Relaxed crystal structures

Ge5Te4Se (I4/mmm), relaxed in r2SCAN+rVV10:
{"group": "I4/mmm", "cell": {"a": 4.158, "c": 29.33}, "sites": [["Ge", "2a", 0, 0, 0], ["Ge", "4e", 0, 0, 0.2013], ["Ge", "4e", 0, 0, 0.4046], ["Te", "4e", 0, 0, 0.0994], ["Te", "4e", 0, 0, 0.3012], ["Se", "2b", 0, 0, 0.5]]}

AgGe2Te3 (Immm), relaxed in r2SCAN+rVV10:
{"group": "Immm", "cell": {"a": 4.164, "b": 5.817, "c": 12.468}, "sites": [["Ag", "2a", 0, 0, 0], ["Ge", "4i", 0, 0, 0.3307], ["Te", "2d", 0.5, 0, 0.5], ["Te", "4j", 0.5, 0, 0.1696]]}

CdGe2Te3 (Immm), relaxed in r2SCAN+rVV10:
{"group": "Immm", "cell": {"a": 4.266, "b": 5.929, "c": 12.636}, "sites": [["Cd", "2a", 0, 0, 0], ["Ge", "4i", 0, 0, 0.3346], ["Te", "2d", 0.5, 0, 0.5], ["Te", "4j", 0.5, 0, 0.1712]]}

GeTeCl2 (Pnna), relaxed in r2SCAN+rVV10:
{"group": "Pnna", "cell": {"a": 6.063, "b": 5.791, "c": 14.418}, "sites": [["Ge", "4c", 0.25, 0, 0.1648], ["Te", "4d", 0.5356, 0.25, 0.25], ["Cl", "8e", 0.049, 0.2204, 0.0789]]}
